Relaxed structures: amorphous La0.5Si0.5O1.27N0.32 on GaN

The learned potential PET-MAD made the insulator by melting and quenching. DFT then relaxed each cell, the stacks only partly.

A cell of the glass alone (La20N12O52Si20), relaxed in r2SCAN:
104
Lattice="11.6111 -0.3237 0.237 -0.3237 11.5057 -0.1255 0.237 -0.1255 11.6363" pbc="T T T"
O 6.703 5.977 0.196
La 0.85 0.919 0.256
O 4.813 3.791 0.333
N 5.486 1.143 0.454
N -0.209 10.001 0.457
La 4.262 10.352 0.529
O 2.846 2.214 0.614
O 0.689 6.33 0.906
O 9.131 3.203 0.983
O 3.292 6.345 1.1
La 8.999 9.892 1.111
N 8.371 7.671 1.227
N 1.892 8.794 1.296
Si 1.962 7.112 1.644
O 8.782 0.772 1.686
Si 0.519 9.754 2.038
O 11.258 1.944 2.139
Si 9.665 2.08 2.115
La 3.12 4.089 2.099
La 10.049 6.472 2.264
O 5.077 8.937 2.393
La 6.591 3.104 2.467
La 6.468 6.773 2.569
N 0.802 11.201 2.84
O 7.919 4.974 2.944
O 5.05 4.763 3.221
O 11.164 8.444 3.151
O 1.783 6.712 3.268
O 9.012 2.518 3.53
O 8.53 9.987 3.483
O 5.688 11.253 3.629
O 1.442 4.183 3.7
Si 5.311 9.693 3.784
O 3.434 2.248 3.883
La 1.121 1.78 4.126
O 10.942 5.418 4.147
O 8.468 7.278 4.105
Si 0.914 5.622 4.177
Si 8.17 8.795 4.538
O 6.266 2.408 4.603
O 6.472 8.796 4.605
La 8.042 0.658 4.859
O 4.088 9.69 4.872
La 8.949 4.534 5.054
La 11.315 9.892 5.192
La 4.26 0.631 5.33
La 4.602 4.045 5.453
O 10.529 0.581 5.655
N 1.069 5.676 5.922
O 8.883 9.271 5.907
O 1.882 0.105 5.984
O 11.487 2.918 6.195
O -0.006 8.299 6.154
O 2.503 3.331 6.347
O 6.952 4.898 6.315
N 8.807 2.481 6.498
Si 1.145 4.088 6.628
O 4.798 6.345 6.566
O 6.339 10.999 6.599
Si 10.326 1.817 6.716
Si 0.021 6.803 6.708
La 4.916 8.751 6.844
O 10.104 5.989 7.194
Si 6.26 6.061 7.241
O 7.009 7.482 7.249
O 5.197 2.516 7.367
O 4.107 0.219 7.886
La 9.202 8.206 7.954
O 2.769 8.798 8.003
La 7.386 3.262 8.121
Si 6.831 11.029 8.133
O 0.712 6.979 8.222
La 1.61 11.104 8.222
N 10.78 1.406 8.339
O 0.737 4.039 8.26
O 10.872 10.168 8.424
Si 4.89 1.448 8.541
O 6.17 5.337 8.695
N 8.357 11.099 8.685
Si 2.092 7.663 8.877
O 6.2 9.656 8.864
O 6.415 0.88 8.97
Si 10.275 -0.108 9.131
Si 0.161 2.69 9.076
O 2.866 6.393 9.476
O 1.32 1.762 9.661
O 4.358 2.158 9.887
N 8.042 7.805 10.117
O 1.248 8.221 10.208
O 8.352 3.114 10.256
La 0.476 5.752 10.33
Si 6.715 8.849 10.3
O 10.997 3.217 10.562
La 4.928 5.819 10.686
O 10.421 0.117 10.75
O 5.297 8.215 10.79
N 2.439 10.631 10.817
La 7.901 0.842 11.128
Si 9.494 3.811 11.146
N 9.648 5.498 11.18
Si 8.311 6.683 11.413
Si 1.51 9.359 11.381
O 7.019 10.063 11.378
Si 4.584 2.126 11.551

A cell of the glass alone (La20N12O52Si20), relaxed in r2SCAN:
104
Lattice="11.511 -0.1578 -0.0636 -0.1578 11.7068 -0.1192 -0.0636 -0.1192 11.7467" pbc="T T T"
La 1.918 9.987 0.129
O 3.571 4.761 0.412
La 10.9 0.598 0.472
La 2.869 2.354 0.543
O 8.76 2.236 0.734
O 6.366 1.321 0.872
N 7.131 6.209 0.988
Si 7.842 7.832 0.995
O -0.057 9.968 0.997
O 11.116 5.237 1.129
Si 0.161 3.852 1.292
La 5.542 10.906 1.388
O 1.333 0.955 1.571
O 2.698 7.526 1.55
O 9.33 7.639 1.751
O 6.833 8.851 1.759
O 9.109 11.175 1.888
O 1.636 3.822 2.054
Si 9.077 2.758 2.286
N 10.749 2.782 2.353
N 3.294 10.121 2.4
Si 7.078 5.374 2.527
O 3.878 1.79 2.611
N 8.195 4.119 2.662
La 3.338 5.343 2.747
O 5.595 4.761 2.818
Si 3.133 8.438 2.826
La 10.652 9.502 3.004
La 5.893 2.459 3.201
Si 8.471 -0.048 3.328
O 6.73 11.269 3.349
O 8.471 1.606 3.366
La 10.051 5.685 3.378
La 1.537 2.025 3.695
O 7.525 6.462 3.669
Si 2.346 10.485 3.844
N 4.202 7.631 3.859
O 1.805 8.829 3.905
O 0.975 11.329 3.851
La 6.438 8.476 4.061
O 9.146 10.991 4.444
O 0.613 4.916 4.527
O 3.43 3.78 4.641
O 10.243 7.696 4.625
O 3.224 10.711 5.177
O 5.861 2.046 5.543
O 9.94 4.145 5.64
Si 0.064 4.097 5.772
O 0.307 2.506 5.885
La 3.264 8.285 6.022
N 5.524 9.399 6.075
Si 3.506 4.146 6.192
O 7.476 4.133 6.328
La 9.861 0.549 6.531
O 2.852 5.661 6.481
Si 6.21 3.147 6.659
La 5.183 -0.022 6.798
O 5.066 4.359 6.758
La 10 7.717 6.836
Si 9 4.045 6.992
O 2.901 3.077 7.214
O 0.522 4.749 7.26
Si 5.926 8.701 7.514
O 9.13 5.567 7.594
O 10.173 10.038 7.568
Si 1.751 5.799 7.723
N 1.276 7.408 7.746
N 7.908 0.144 7.841
O 5.035 7.368 7.753
O 7.511 8.273 7.793
N 9.157 2.642 7.906
O 3.256 11.534 8.148
O 0.257 0.555 8.167
N 6.327 2.488 8.191
La 6.925 5.96 8.33
Si 7.818 1.686 8.561
La 1.095 2.669 8.682
O 5.516 9.823 8.7
Si 11.209 10.704 8.689
O 0.877 9.75 9.015
O 2.365 5.171 9.093
O 10.556 7.707 9.177
Si 0.661 8.128 9.153
La 4.623 3.608 9.455
La 8.151 10.183 9.458
Si 3.076 0.386 9.731
N 3.106 2.066 9.869
O 10.296 10.961 10.013
O 7.789 1.369 10.228
Si 4.982 9.989 10.244
O 8.193 5.464 10.333
O 5.639 5.816 10.321
O 1.727 0.061 10.612
O 1.205 7.69 10.622
O 4.089 11.344 10.589
O 4.09 8.818 10.867
La 3.33 6.523 11.013
O 6.354 10.268 11.03
La 10.093 6.643 11.238
O 8.232 8.145 11.24
N 6.469 3.539 11.33
Si 6.87 5.164 11.282
Si 7.26 2.103 11.632
O 0.341 2.988 11.588

A cell of the glass alone (La20N12O52Si20), relaxed in r2SCAN:
104
Lattice="11.522 -0.2659 0.1229 -0.2659 11.8039 0.0635 0.1229 0.0635 11.3987" pbc="T T T"
O 7.689 0.78 0.231
Si 0.314 10.52 0.219
O 1.944 10.632 0.392
O 0.065 8.929 0.557
O 10.178 3.897 0.673
N 6.883 7.946 0.7
Si 3.649 6.868 0.791
O 5.711 10.484 0.827
O 4.719 5.599 0.905
La 2.772 1.051 1.137
O 4.259 8.339 1.351
Si 5.794 8.957 1.441
La 9.482 8.13 1.529
O 8.647 5.725 1.656
N 2.235 6.694 1.68
O 11.239 11.085 1.704
O 4.607 2.17 1.885
La 6.897 2.256 1.965
Si 9.975 4.802 2.005
N 9.835 1.292 2.339
N 11.101 6.002 2.373
N 8.678 10.305 2.398
Si 9.878 11.445 2.658
Si 1.157 6.009 2.79
La 1.979 9.109 2.856
O 6.159 9.113 3.035
La 3.939 3.975 3.133
O 3.05 11.255 3.13
La 6.83 6.261 3.152
O 9.642 3.834 3.302
O 6.292 4.048 3.387
O 1.534 4.538 3.365
Si 7.708 9.589 3.555
O 2.158 1.76 3.749
Si 9.527 2.229 3.719
O 8.393 8.093 3.759
O 4.587 6.206 3.911
O 1.276 6.973 4.2
O 11.339 8.931 4.205
O 10.361 11.337 4.238
Si 2.696 0.338 4.271
O 8.013 1.913 4.267
O 3.523 8.573 4.501
O 7.364 10.425 4.863
O 10.46 2.028 5.04
O 1.306 11.159 4.993
Si 4.241 7.233 5.086
Si 11.301 10.291 5.077
O 7.927 5.746 5.231
La 10.008 6.866 5.174
O 4.374 3.13 5.265
La 0.865 3.292 5.311
O 3.85 0.557 5.449
La 4.943 10.181 5.729
La 6.812 3.679 5.775
Si 1.539 6.831 5.825
O 5.489 7.771 5.96
La 8.905 0.107 6.142
O 3.121 6.452 6.077
Si 3.907 2.005 6.32
N 0.424 5.728 6.394
O 1.356 8.338 6.444
O 10.667 10.348 6.546
O 2.382 2.28 6.839
O 9.377 7.728 7.073
O 8.438 2.229 7.213
O 5.68 5.115 7.152
O 6.444 10.937 7.196
O 4.935 1.93 7.546
La 7.27 6.821 7.479
N 3.498 9.735 7.738
O 10.917 3.441 7.803
Si 2.032 9.009 7.796
Si 0.225 5.162 8.008
O 8.498 4.678 8.089
Si 9.27 3.249 8.152
O 8.645 10.978 8.393
La 4.096 5.845 8.519
Si 7.079 10.481 8.614
O 1.72 4.89 8.656
La 10.243 9.252 8.685
N 1.113 8.768 9.131
N 6.996 8.809 9.055
La 2.592 2.614 9.313
O 10.957 5.697 9.293
La 6.154 2.034 9.629
O 9.207 2.757 9.698
N 6.217 11.383 9.78
O 6.223 5.95 9.942
N 4.343 3.997 10.021
La 3.898 10.407 10.006
O 3.955 0.892 10.337
O 9.081 7.664 10.482
O 11.187 10.948 10.498
La 8.635 5.083 10.572
O 3.38 7.169 10.625
Si 7.655 8.511 10.598
La 0.968 7.021 10.673
Si 5.549 4.798 10.948
O 8.225 10.067 11.055
O 1.291 2.163 11.156
Si 7.042 11.2 11.246
La 10.526 1.594 11.352
N 6.783 3.743 11.419

A cell of the glass alone (La20N12O52Si20), relaxed in r2SCAN:
104
Lattice="11.4263 0.1821 0.0225 0.1821 11.7446 -0.1825 0.0225 -0.1825 11.8513" pbc="T T T"
La 4.1 5.807 -0.061
O 1.696 5.138 0.01
O 2.042 0.206 0.105
Si 9.372 10.924 0.371
O 5.145 11.606 0.447
Si 7.594 5.419 0.5
O 1.171 9.105 0.82
O 8.222 0.454 0.865
O 3.049 2.591 0.879
O 6.74 4.062 1.03
O 11.356 3.235 1.313
O 3.184 7.629 1.466
O 6.621 9.664 1.639
O 8.145 6.183 1.827
La 0.809 11.252 1.759
O 9.722 10.349 1.881
Si 5.609 10.849 1.878
La 5.067 2.452 1.957
Si 1.804 8.226 2.086
La 1.498 4.804 2.216
O 4.018 4.737 2.424
O 8.926 2.949 2.467
O 4.18 10.325 2.475
Si 10.517 2.848 2.627
O 0.819 7.043 2.623
La 8.302 8.489 2.806
O 5.922 0.395 2.872
O 10.779 1.335 3.229
La 8.211 0.618 3.358
N 1.883 9.39 3.374
La 7.638 4.68 3.582
O 11.053 3.981 3.754
Si 3.15 10.462 3.802
N 2.367 0.332 4.003
O 6.748 2.5 4.059
Si 3.916 4.553 4.056
N 4.215 2.862 4.258
O 7.825 10.211 4.419
O 7.036 7.02 4.496
O 9.744 7.987 4.538
N 2.424 4.974 4.649
O 5.312 5.191 4.689
Si 3.155 1.584 4.887
La 0.537 7.806 4.957
Si 5.632 2.357 5.295
Si 10.516 4.179 5.333
O 9.202 5.117 5.256
N 3.883 10.119 5.356
La 0.222 0.715 5.523
Si 5.803 6.558 5.454
O 4.555 7.541 5.456
N 4.615 0.978 5.673
O 8.225 0.607 5.849
N 1.905 2.346 5.769
O 10.116 2.691 5.796
Si 7.782 10.87 5.892
Si 1.935 4.054 6.019
O 11.388 10.227 5.972
Si 3.666 8.658 6.207
N 0.293 4.654 6.344
Si 4.858 11.251 6.306
La 8.619 7.335 6.387
O 2.263 7.949 6.504
N 6.242 3.024 6.7
N 6.391 10.731 6.822
O 6.404 6.378 6.935
O 8.889 10.08 6.947
Si 10.472 10.545 7.249
O 2.874 4.32 7.331
O 10.772 7.203 7.356
La 8.401 2.462 7.491
O 10.461 0.403 7.716
Si 10.99 5.609 7.742
O 3.915 11.488 7.679
O 4.213 8.886 7.768
O 9.536 4.959 8.103
La 4.603 2.903 8.439
La 3.012 6.372 8.477
O 10.783 9.876 8.699
Si 3.789 10.208 8.7
O 8.3 7.808 8.917
O 0.502 5.552 9.062
La 7.292 9.932 9.092
La 6.987 5.454 9.224
O 7.139 3.108 9.393
O 2.342 10.131 9.388
N 4.655 4.95 9.499
La 10.3 7.989 9.821
La 0.253 0.095 9.904
N 4.99 10.272 9.903
O 10.135 2.118 10.125
O 6.682 0.373 10.399
O 1.684 2.067 10.374
O 3.416 7.387 10.469
O 4.159 1.236 10.653
La 11.469 4.008 10.794
Si 5.203 -0.033 10.871
O 8.925 9.646 11.099
La 8.201 2.24 11.301
O 8.828 4.733 11.366
Si 2.696 1.459 11.49
O 6.572 6.137 11.498
La 3.349 9.257 11.621
O 10.829 11.354 11.681

A cell of the glass alone (La20N12O52Si20), relaxed in r2SCAN:
104
Lattice="11.4979 0.0278 0.044 0.0278 11.6828 0.1483 0.044 0.1483 11.6742" pbc="T T T"
O 2.234 8.29 0.16
O 0.082 10.187 0.247
Si 11.476 4.887 0.358
O 9.021 10.986 0.627
N 11.146 1.102 0.741
O 3.71 5.93 0.667
Si 8.589 5.812 0.815
O 4.062 10.255 0.861
La 7.482 9.187 1.075
Si 10.555 11.231 1.133
O 3.044 3.422 1.327
N 8.747 7.37 1.474
O 11.448 4.543 1.947
Si 3.716 4.799 1.887
O 0.064 7.849 1.877
O 8.529 4.768 2.066
O 6.044 11.602 2.127
O 7.857 1.738 2.259
La 1.398 9.49 2.281
Si 4.68 10.661 2.306
O 5.076 4.289 2.629
La 11.069 2.3 2.756
N 10.74 10.857 2.78
O 5.308 9.282 2.94
Si 7.101 0.581 3.084
O 2.736 5.411 3.074
O 3.532 11.416 3.102
La 10.208 6.727 3.217
La 3.638 2.084 3.263
La 7.3 3.827 3.702
O 8.089 11.009 3.664
O 1.432 1.778 3.872
Si 9.668 10.515 4.026
O 4.552 6.996 4.074
O 6.156 1.301 4.181
Si 3.041 6.401 4.324
O 2.012 7.715 4.269
Si 5.06 8.533 4.413
O 9.667 8.981 4.608
O 9.393 2.452 4.664
O 8.776 5.489 4.798
O 1.238 10.048 5.096
O 6.414 8.596 5.265
N 3.914 9.327 5.302
O 10.089 11.489 5.325
Si 2.333 8.897 5.446
O 3.657 2.266 5.605
O 2.754 5.698 5.741
Si 9.624 1.285 5.787
La 1.862 0.549 5.894
O 6.372 3.494 6.24
La 7.964 7.31 6.242
La 10.337 4.503 6.276
La 5.598 1.144 6.544
O 8.218 0.984 6.598
O 11.018 6.713 6.55
N 10.874 1.827 6.785
O 5.991 6.005 6.78
La 3.814 4.107 7.05
O 2.032 8.44 6.981
La 11.043 9.23 6.984
O 3.812 11.466 7.168
Si 6.744 4.678 7.306
O 8.361 4.982 7.458
La 4.847 9.472 7.559
O 8.981 8.741 7.826
O 0.584 11.313 8.03
Si 8.036 0.443 8.206
Si 11.006 0.911 8.207
La 1.278 6.509 8.212
N 7.146 10.705 8.308
O 4.613 2.275 8.504
N 2.061 3.975 8.631
O 10.929 4.571 8.627
O 9.598 0.174 8.673
O 6.624 8.103 8.654
N 6.206 4.382 8.903
Si 7.828 9.237 8.913
N 7.314 1.762 8.994
O 0.28 8.356 9.185
Si 5.963 2.73 9.318
Si 0.571 3.555 9.258
N 0.05 1.878 9.415
La 8.755 4.397 9.809
O 3.206 6.78 9.916
O 4.111 9.803 9.854
La 1.83 10.445 10.099
La 5.627 6.566 10.207
O 8.455 9.006 10.401
La 3.115 2.61 10.691
O 2.576 0.593 10.785
O 5.605 2.638 10.915
O 9.35 2.537 11.007
N 0.413 3.63 11.033
Si 10.952 2.195 11.075
Si 4.987 9.907 11.2
O 6.249 10.905 11.203
La 10.658 8.179 11.318
O 7.426 5.7 11.4
Si 2.599 6.923 11.43
N 10.043 5.708 11.506
O 1.163 6.117 11.473
La 7.428 1.167 11.554
O 5.604 8.447 11.6

A cell of the glass alone (La20N12O52Si20), relaxed in r2SCAN:
104
Lattice="10.9318 0.1036 0.4823 0.1036 12.0298 -0.0792 0.4823 -0.0792 11.6568" pbc="T T T"
La 1.741 2.608 0.098
N 3.733 7.321 0.239
Si 6.586 5.114 0.524
O 8.116 5.813 0.464
La 0.206 11.274 0.453
O 3.696 0.644 0.572
O 10.032 3.231 0.603
Si 8.587 7.432 0.559
La 1.351 7.058 0.897
O 6.719 3.675 1.256
O 1.723 9.693 1.55
O 6.123 0.258 1.57
O 5.816 6.109 1.588
Si 7.729 0.573 1.693
O 0.995 1.035 1.797
Si 4.349 6.878 1.762
O 8.058 8.145 1.85
O 8.685 11.206 1.788
N 2.808 2.929 2.271
La 4.258 10.552 2.391
N 3.155 5.903 2.481
O 4.704 8.124 2.779
La 8.821 3.704 2.905
Si 2.051 1.518 3.002
O 0.405 8.102 3.013
Si 1.122 9.607 3.048
O 7.92 1.462 3.054
Si 3.065 4.347 3.184
N 3.211 0.348 3.486
La 5.177 1.723 3.516
La 7.056 7.01 3.745
O 9.47 6.293 3.799
O 10.994 10.858 3.86
O 4.351 3.918 4.131
O 2.333 9.583 4.122
O 1.773 4.58 4.228
O 7.244 4.58 4.175
La 8.564 10.926 4.21
O 5.93 11.21 4.226
N 1.236 1.844 4.494
Si 10.109 7.629 4.464
O 8.885 8.691 4.581
Si 0.763 3.398 4.81
O 10.165 3.814 4.847
La 2.888 7.338 4.936
O 5.026 6.582 5.247
La 1.717 11.695 5.453
Si 5.626 11.618 5.801
O 5.712 1.252 5.907
La 5.694 4.543 5.9
O 10.858 7.252 5.851
O 7.494 6.547 6.144
O 4.051 11.495 6.278
O 0.698 3.885 6.416
La 9.413 5.481 6.418
N 9.211 11.436 6.44
O 3.675 8.404 6.74
N 6.524 10.559 6.827
O 3.315 3.686 7.213
La 5.886 7.968 7.189
O 8.64 2.158 7.374
O 1.386 10.088 7.41
Si 8.071 10.643 7.519
Si 9.258 0.662 7.609
Si 1.804 4.034 7.612
O 10.806 0.941 8.029
O 2.296 0.687 8.21
La 4.44 1.764 8.193
O 7.781 4.449 8.211
O 5.392 5.457 8.179
La 3.523 10.274 8.198
O 1.638 5.433 8.405
N 8.42 9.297 8.507
Si 0.918 1.331 8.689
O 1.181 2.965 8.747
O 8.407 11.928 8.7
Si 8.098 2.891 8.752
La 0.523 8.709 8.85
O 7.25 6.878 8.996
O 9.84 6.907 8.972
O 6.656 2.265 9.098
Si 6.709 5.353 9.124
Si 8.525 7.82 9.25
O 4.876 8.493 9.407
O 4.961 11.91 9.683
N 9.253 3.063 9.929
La 3.762 5.232 9.953
N 3.992 2.972 10.276
O 2.456 8.431 10.368
La 10.732 5.044 10.533
O 2.497 11.375 10.58
O 11.187 1.21 10.672
N 6.363 4.88 10.673
Si 4.063 8.513 10.805
O 10.453 10.257 10.817
La 8.323 10.678 10.811
O 8.428 8.131 10.887
Si 4.045 11.54 10.981
Si 9.786 2.116 11.201
O 1.781 4.978 11.333
La 5.962 2.133 11.36
O 4.518 9.995 11.51
N 8.68 1.034 11.819
O 10.653 7.19 11.882
